Relaxed structures from a DFT study of In on Cu's site at the 1/2⟨110⟩ edge dislocation in Cu (Fm-3m)

They can include metastable forms and reference structures, such as a clean host or a free molecule. Learned potentials proposed many of the starting structures, and made any amorphous part.

The defect in the perfect supercell (Cu287In), relaxed in PBEsol with the first 48 atoms held:
288
Lattice="20.1574 0 0 10.0787 18.5157 0 0 0 8.7284" pbc="T T T"
Cu 5.039 6.172 0
Cu 7.559 6.172 0
Cu 10.079 6.172 0
Cu 12.598 6.172 0
Cu 8.819 2.057 0.727
Cu 16.378 8.229 0.727
Cu 18.898 8.229 0.727
Cu 21.417 8.229 0.727
Cu 18.898 14.401 0.727
Cu 7.559 4.115 1.455
Cu 10.079 4.115 1.455
Cu 17.638 10.287 1.455
Cu 20.157 10.287 1.455
Cu 8.819 0 2.182
Cu 6.299 6.172 2.182
Cu 8.819 6.172 2.182
Cu 11.339 6.172 2.182
Cu 18.898 12.344 2.182
Cu 15.118 8.229 2.91
Cu 17.638 8.229 2.91
Cu 20.157 8.229 2.91
Cu 22.677 8.229 2.91
Cu 8.819 4.115 3.637
Cu 18.898 10.287 3.637
Cu 5.039 6.172 4.364
Cu 7.559 6.172 4.364
Cu 10.079 6.172 4.364
Cu 12.598 6.172 4.364
Cu 8.819 2.057 5.092
Cu 16.378 8.229 5.092
Cu 18.898 8.229 5.092
Cu 21.417 8.229 5.092
Cu 18.898 14.401 5.092
Cu 7.559 4.115 5.819
Cu 10.079 4.115 5.819
Cu 17.638 10.287 5.819
Cu 20.157 10.287 5.819
Cu 8.819 0 6.546
Cu 6.299 6.172 6.546
Cu 8.819 6.172 6.546
Cu 11.339 6.172 6.546
Cu 18.898 12.344 6.546
Cu 15.118 8.229 7.274
Cu 17.638 8.229 7.274
Cu 20.157 8.229 7.274
Cu 22.677 8.229 7.274
Cu 8.819 4.115 8.001
Cu 18.898 10.287 8.001
Cu 2.546 0.012 0.003
Cu 5.053 0.004 0.003
Cu 7.563 0.002 0.001
Cu 10.075 0.002 0.002
Cu 12.584 0.004 0.004
Cu 15.091 0.012 0.004
Cu 0.046 0.075 0.013
Cu 17.591 0.075 0.013
Cu 15.116 6.176 -0.001
Cu 22.679 6.176 -0.001
Cu 7.555 12.316 0.011
Cu 10.083 12.316 0.01
Cu 12.601 12.341 0.001
Cu 25.195 12.341 0.002
Cu 1.278 2.087 0.728
Cu 3.789 2.064 0.73
Cu 6.304 2.061 0.729
Cu 11.334 2.06 0.73
Cu 13.848 2.065 0.731
Cu 16.359 2.087 0.729
Cu 18.897 2.088 0.719
Cu 6.298 8.225 0.73
Cu 8.819 8.222 0.732
Cu 11.339 8.225 0.731
Cu 13.857 8.231 0.729
Cu 23.937 8.231 0.728
Cu 11.346 14.397 0.733
Cu 13.867 14.401 0.724
Cu 16.383 14.4 0.725
Cu 21.413 14.399 0.725
Cu 23.928 14.401 0.725
Cu 26.448 14.397 0.734
Cu 8.82 14.33 0.784
Cu 17.635 4.13 1.448
Cu 20.16 4.129 1.449
Cu 2.526 4.125 1.456
Cu 5.043 4.118 1.456
Cu 12.595 4.118 1.456
Cu 15.111 4.125 1.456
Cu 7.558 10.275 1.463
Cu 10.079 10.275 1.463
Cu 12.598 10.287 1.457
Cu 15.119 10.286 1.454
Cu 22.676 10.286 1.454
Cu 25.197 10.287 1.457
Cu 10.128 16.461 1.519
Cu 12.63 16.463 1.458
Cu 15.135 16.46 1.456
Cu 17.643 16.459 1.455
Cu 20.153 16.459 1.455
Cu 22.66 16.46 1.456
Cu 25.164 16.464 1.459
Cu 27.667 16.461 1.519
Cu 1.284 0.014 2.182
Cu 3.796 0.006 2.187
Cu 6.307 0.003 2.185
Cu 11.331 0.003 2.186
Cu 13.841 0.006 2.188
Cu 16.354 0.015 2.183
Cu 18.897 0.009 2.165
Cu 3.781 6.176 2.183
Cu 13.856 6.176 2.183
Cu 16.376 6.177 2.18
Cu 18.897 6.179 2.178
Cu 21.418 6.177 2.181
Cu 8.819 12.319 2.209
Cu 11.338 12.342 2.189
Cu 13.861 12.342 2.179
Cu 16.381 12.342 2.179
Cu 21.415 12.342 2.18
Cu 23.934 12.343 2.18
Cu 26.457 12.342 2.189
Cu 2.529 2.064 2.912
Cu 5.046 2.062 2.913
Cu 7.561 2.059 2.911
Cu 10.076 2.059 2.912
Cu 12.591 2.062 2.914
Cu 15.109 2.064 2.913
Cu 17.634 2.066 2.893
Cu 20.16 2.065 2.893
Cu 5.04 8.23 2.911
Cu 7.559 8.225 2.914
Cu 10.079 8.225 2.914
Cu 12.598 8.23 2.911
Cu 10.085 14.393 2.936
Cu 12.61 14.399 2.906
Cu 15.126 14.399 2.904
Cu 17.641 14.4 2.907
Cu 20.155 14.4 2.908
Cu 22.669 14.399 2.905
Cu 25.186 14.399 2.908
Cu 27.71 14.393 2.936
Cu 3.783 4.117 3.638
Cu 6.302 4.117 3.638
Cu 11.336 4.117 3.639
Cu 13.855 4.118 3.639
Cu 16.377 4.118 3.632
Cu 18.898 4.125 3.624
Cu 21.418 4.117 3.632
Cu 6.298 10.284 3.641
Cu 8.819 10.277 3.65
Cu 11.34 10.284 3.641
Cu 13.862 10.284 3.635
Cu 16.381 10.284 3.635
Cu 21.415 10.284 3.636
Cu 23.933 10.284 3.635
Cu 11.376 16.458 3.636
Cu 13.88 16.458 3.636
Cu 16.388 16.459 3.636
Cu 18.898 16.458 3.637
Cu 21.408 16.458 3.637
Cu 23.916 16.459 3.637
Cu 26.42 16.459 3.636
Cu 28.977 16.459 3.636
Cu 0.007 0.008 4.337
Cu 17.631 0.009 4.336
Cu 2.531 0.002 4.366
Cu 5.048 0.002 4.368
Cu 7.562 0.002 4.366
Cu 10.076 0.001 4.366
Cu 12.591 0.002 4.369
Cu 15.107 0.003 4.367
Cu 15.119 6.171 4.363
Cu 17.637 6.176 4.36
Cu 20.158 6.176 4.36
Cu 22.677 6.171 4.363
Cu 7.556 12.336 4.38
Cu 10.083 12.336 4.38
Cu 12.608 12.337 4.36
Cu 15.125 12.339 4.359
Cu 17.641 12.342 4.362
Cu 20.156 12.342 4.363
Cu 22.671 12.34 4.361
Cu 25.188 12.337 4.362
Cu 1.26 2.059 5.084
Cu 3.783 2.058 5.094
Cu 6.302 2.059 5.094
Cu 11.336 2.059 5.094
Cu 13.856 2.059 5.095
Cu 16.379 2.06 5.085
Cu 18.898 2.082 5.064
Cu 6.298 8.225 5.093
Cu 8.819 8.222 5.096
Cu 11.34 8.225 5.093
Cu 13.861 8.225 5.091
Cu 23.935 8.225 5.091
Cu 8.82 14.393 5.108
Cu 11.363 14.387 5.09
Cu 13.876 14.395 5.085
Cu 16.386 14.398 5.087
Cu 21.41 14.398 5.088
Cu 23.921 14.395 5.086
Cu 26.433 14.387 5.091
Cu 2.52 4.114 5.817
Cu 5.041 4.115 5.82
Cu 12.598 4.115 5.82
Cu 15.119 4.115 5.816
Cu 17.637 4.126 5.81
Cu 20.159 4.126 5.81
Cu 7.557 10.272 5.825
Cu 10.082 10.272 5.825
Cu 12.606 10.276 5.817
Cu 15.122 10.283 5.817
Cu 22.674 10.283 5.818
Cu 25.19 10.276 5.817
Cu 10.128 16.456 5.753
Cu 12.631 16.453 5.814
Cu 15.136 16.457 5.817
Cu 17.643 16.458 5.818
Cu 20.153 16.458 5.818
Cu 22.66 16.457 5.817
Cu 25.165 16.454 5.814
Cu 27.668 16.456 5.754
Cu 1.268 0.004 6.539
Cu 3.788 0 6.548
Cu 6.304 0.002 6.549
Cu 11.334 0.001 6.549
Cu 13.85 0 6.549
Cu 16.371 0.005 6.54
Cu 18.898 0.071 6.489
Cu 3.779 6.17 6.546
Cu 13.859 6.17 6.545
Cu 16.377 6.176 6.543
Cu 18.898 6.179 6.542
Cu 21.418 6.176 6.543
Cu 11.358 12.314 6.545
Cu 13.869 12.336 6.542
Cu 16.383 12.341 6.544
Cu 21.413 12.341 6.545
Cu 23.927 12.337 6.543
Cu 26.439 12.315 6.545
Cu 8.82 12.314 6.554
Cu 2.522 2.061 7.271
Cu 5.042 2.058 7.275
Cu 7.561 2.059 7.274
Cu 10.078 2.059 7.275
Cu 12.596 2.058 7.276
Cu 15.116 2.061 7.272
Cu 17.634 2.085 7.263
Cu 20.162 2.086 7.262
Cu 5.037 8.225 7.274
Cu 7.558 8.221 7.277
Cu 10.08 8.221 7.277
Cu 12.601 8.225 7.274
Cu 10.126 14.326 7.26
Cu 27.671 14.326 7.26
Cu 12.626 14.389 7.269
Cu 15.133 14.397 7.269
Cu 17.642 14.399 7.272
Cu 20.154 14.399 7.272
Cu 22.664 14.397 7.27
Cu 25.171 14.389 7.27
Cu 3.781 4.116 8.001
Cu 6.3 4.115 8.001
Cu 11.338 4.115 8.001
Cu 13.857 4.116 8.001
Cu 16.375 4.128 7.997
Cu 18.898 4.133 7.993
Cu 21.421 4.128 7.997
Cu 6.296 10.274 8.005
Cu 8.819 10.268 8.008
Cu 11.342 10.274 8.005
Cu 13.859 10.285 8.001
Cu 16.379 10.286 8.001
Cu 21.417 10.286 8.001
Cu 23.936 10.285 8.001
Cu 11.43 16.459 8
Cu 13.896 16.459 8.001
Cu 16.392 16.459 8.001
Cu 18.898 16.458 8.001
Cu 21.403 16.458 8.001
Cu 23.899 16.459 8.001
Cu 26.366 16.459 8.001
In 28.977 16.458 8.001
Cu 17.636 6.179 8.725
Cu 20.158 6.179 8.725
Cu 15.12 12.343 8.726
Cu 17.639 12.343 8.727
Cu 20.156 12.343 8.728
Cu 22.675 12.343 8.727
